Relaxed point defects in Sr2P7Br (P213)

Each is one defect in a periodic cell, named by the atoms that it adds and removes. Nearby atoms may have rearranged, and its site needn't be the most stable one. Unless it was free, the lattice is the bulk crystal's, which may come from another functional.

One interstitial H atom (Br8HP56Sr16, charge +1), loosely relaxed in r2SCAN:
81
Lattice="9.8923 9.8923 0 9.8923 0 -9.8923 0 9.8923 -9.8923" pbc="T T T"
Sr 10.804 10.738 -18.916
P 9.312 8.721 -16.992
Sr 13.516 13.275 -16.415
P 12.042 10.44 -16.01
Sr 18.923 15.692 -15.701
P 15.959 16.995 -15.346
P 10.241 9.534 -15.203
P 15.242 15.128 -14.518
P 11.055 7.742 -14.287
Sr 13.898 19.086 -14.087
Sr 13.989 9.041 -13.994
P 7.186 7.878 -13.661
Br 10.851 14.052 -13.731
P 16.994 14.246 -13.62
Sr 8.564 11.451 -13.32
P 14.294 16.185 -12.857
P 13.802 12.207 -12.839
P 7.889 6.043 -12.549
P 11.962 11.063 -12.187
P 5.549 11.05 -12.092
P 15.464 11.07 -12.072
H 13.892 15.152 -11.932
P 6.104 7.211 -11.808
Sr 11.354 6.468 -11.353
Sr 10.979 16.491 -11.425
P 2.826 9.315 -11.117
P 12.729 9.366 -11.105
Br 9.017 8.952 -10.963
P 12.642 12.868 -10.981
Sr 15.825 13.902 -10.658
Sr 5.824 13.975 -10.745
P 8.81 2.812 -10.401
P 8.725 12.722 -10.432
P 4.634 10.209 -10.306
P 14.539 10.24 -10.29
P 9.613 4.609 -9.479
P 9.538 14.504 -9.502
P 3.824 11.99 -9.371
P 13.733 12.018 -9.338
Sr 10.766 10.778 -9.099
Br 4.09 5.889 -8.959
Br 13.911 5.845 -8.866
P 7.689 2.002 -8.751
P 7.632 11.894 -8.776
P 7.804 5.522 -8.69
P 7.731 15.404 -8.7
Sr 16.247 8.4 -8.395
Sr 6.328 8.413 -8.332
P 1.09 7.611 -7.893
P 10.986 7.645 -7.924
P 10.515 3.783 -7.683
P 10.468 13.675 -7.726
P 7.012 3.85 -7.587
P 6.959 13.724 -7.604
P 12.806 8.828 -7.278
P 2.928 8.768 -7.225
P 9.306 8.759 -7.166
P 8.834 2.685 -6.909
P 8.797 12.564 -6.942
Sr 3.568 3.502 -6.494
P 12.006 10.524 -6.215
P 2.261 6.935 -6.064
P 12.148 7.01 -6.076
Br 5.886 0.921 -5.997
Br 5.846 10.848 -5.967
Sr 9.051 5.849 -5.787
P 6.121 7.093 -5.482
P 10.216 9.616 -5.392
P 5.309 5.301 -4.565
P 11.034 7.851 -4.438
Br 0.887 4.033 -3.907
P 7.115 4.401 -3.761
P 7.213 7.916 -3.826
Sr 8.565 11.414 -3.428
P 3.88 2.291 -2.96
P 4.389 6.121 -2.776
P 7.876 6.082 -2.66
P 2.036 1.116 -2.294
P 6.049 7.238 -1.988
P 2.714 2.932 -1.12
Br 8.942 8.988 -0.976

One interstitial H atom (Br8HP56Sr16, charge -1), loosely relaxed in r2SCAN:
81
Lattice="9.8923 9.8923 0 9.8923 0 -9.8923 0 9.8923 -9.8923" pbc="T T T"
Sr 10.793 10.706 -18.901
P 9.41 8.729 -16.912
Sr 13.667 13.366 -16.494
P 12.142 10.429 -15.966
Sr 18.813 15.713 -15.754
P 15.965 17.027 -15.353
P 10.345 9.534 -15.134
P 15.165 15.226 -14.43
P 11.097 7.708 -14.219
Sr 13.945 18.925 -13.999
Sr 14.025 9.023 -13.896
Br 10.77 13.912 -13.757
P 7.209 7.911 -13.697
P 16.968 14.31 -13.638
Sr 8.418 11.345 -13.406
P 13.797 12.205 -12.792
P 7.893 6.078 -12.554
P 14.272 16.04 -12.622
P 5.497 11.021 -12.074
P 11.984 11.029 -12.126
P 15.477 11.112 -12.002
P 6.066 7.247 -11.847
Sr 11.202 16.258 -11.463
Sr 11.412 6.531 -11.205
Br 9.211 8.887 -11.073
P 2.763 9.272 -11.1
P 12.796 9.378 -11.008
P 12.634 12.869 -10.959
Sr 15.762 14.002 -10.728
P 8.683 12.633 -10.554
Sr 5.861 13.916 -10.6
P 8.798 2.777 -10.456
P 4.564 10.187 -10.296
P 14.575 10.305 -10.197
P 9.39 14.458 -9.595
P 9.614 4.562 -9.518
P 3.735 11.975 -9.399
P 13.738 12.093 -9.282
Sr 10.774 10.796 -9.09
Br 13.726 5.789 -8.966
H 8.368 10.358 -9.011
P 7.624 11.603 -8.899
P 7.704 1.986 -8.784
Br 4.079 5.862 -8.827
P 7.717 15.586 -8.772
P 7.813 5.464 -8.698
Sr 6.227 8.269 -8.391
Sr 16.502 8.587 -8.372
P 10.994 7.599 -7.913
P 1.145 7.587 -7.835
P 10.24 13.61 -7.779
P 10.54 3.759 -7.718
P 7.018 3.795 -7.595
P 6.804 14.081 -7.488
P 12.824 8.766 -7.258
P 2.997 8.731 -7.162
P 9.317 8.683 -7.139
P 8.446 12.607 -7.104
P 8.871 2.649 -6.943
Sr 3.248 3.59 -6.391
P 12.03 10.45 -6.183
P 12.167 6.941 -6.071
P 2.295 6.918 -5.995
Br 6.006 0.873 -5.897
Br 5.868 10.856 -5.851
Sr 9.034 5.775 -5.782
P 6.089 7.063 -5.5
P 10.229 9.548 -5.367
P 5.267 5.276 -4.567
P 11.047 7.761 -4.431
Br 0.875 3.868 -4.135
P 7.206 7.865 -3.854
P 7.062 4.362 -3.769
Sr 8.402 11.458 -3.65
P 3.826 2.222 -2.974
P 7.869 6.03 -2.676
P 4.392 6.08 -2.747
P 1.976 1.046 -2.321
P 6.066 7.192 -1.988
P 2.642 2.887 -1.176
Br 8.971 8.867 -0.9

One interstitial H atom (Br8HP56Sr16, atomic moments summing to 0.5 μB), relaxed in r2SCAN:
81
Lattice="9.8923 9.8923 0 9.8923 0 -9.8923 0 9.8923 -9.8923" pbc="T T T"
Sr 10.781 10.7 -18.91
P 9.402 8.702 -16.928
Sr 13.523 13.347 -16.416
P 12.113 10.417 -15.982
Sr 18.925 15.739 -15.646
P 15.989 17.009 -15.377
P 10.326 9.516 -15.142
P 15.166 15.218 -14.461
P 11.122 7.719 -14.209
Sr 13.947 18.92 -14.012
Sr 14.034 9.037 -13.916
Br 10.797 13.916 -13.798
P 7.214 7.896 -13.712
P 16.968 14.292 -13.668
Sr 8.424 11.334 -13.411
P 13.787 12.208 -12.813
P 14.267 16.029 -12.658
P 7.889 6.052 -12.562
P 5.507 11.005 -12.058
P 11.972 11.031 -12.148
P 15.467 11.115 -12.022
P 6.061 7.226 -11.877
Sr 11.23 16.272 -11.49
Sr 11.414 6.538 -11.18
P 2.784 9.262 -11.084
Br 9.143 8.924 -11.036
P 12.785 9.379 -11.033
P 12.623 12.873 -10.981
Sr 5.807 13.897 -10.695
Sr 15.756 13.998 -10.74
P 8.785 2.77 -10.456
P 8.725 12.683 -10.546
P 4.577 10.184 -10.271
P 14.562 10.307 -10.22
P 9.482 14.465 -9.568
P 9.599 4.556 -9.523
P 3.742 11.973 -9.375
P 13.727 12.095 -9.305
Sr 10.785 10.792 -9.097
Br 13.77 5.777 -8.947
H 8.201 10.451 -8.943
P 7.606 11.771 -8.889
P 7.689 1.978 -8.785
Br 4.066 5.851 -8.843
P 7.724 15.526 -8.771
P 7.799 5.456 -8.702
Sr 6.196 8.212 -8.377
Sr 16.46 8.616 -8.373
P 10.985 7.613 -7.929
P 1.151 7.566 -7.837
P 10.52 3.752 -7.724
P 10.313 13.649 -7.748
P 7.003 3.787 -7.599
P 6.859 14.098 -7.457
P 12.821 8.775 -7.266
P 2.989 8.727 -7.172
P 9.306 8.711 -7.163
P 8.533 12.638 -7.064
P 8.855 2.642 -6.944
Sr 3.336 3.546 -6.378
P 12.028 10.456 -6.186
P 12.146 6.95 -6.088
P 2.309 6.913 -5.991
Br 5.982 0.892 -5.894
Br 5.874 10.858 -5.915
Sr 9.03 5.777 -5.796
P 6.107 7.066 -5.476
P 10.219 9.56 -5.379
P 5.276 5.278 -4.563
P 11.03 7.771 -4.446
Br 0.899 3.84 -4.121
P 7.068 4.354 -3.77
P 7.218 7.86 -3.819
Sr 8.423 11.425 -3.583
P 3.838 2.21 -2.964
P 4.383 6.086 -2.755
P 7.872 6.014 -2.661
P 1.994 1.034 -2.305
P 6.057 7.184 -1.975
P 2.648 2.876 -1.159
Br 8.965 8.854 -0.889
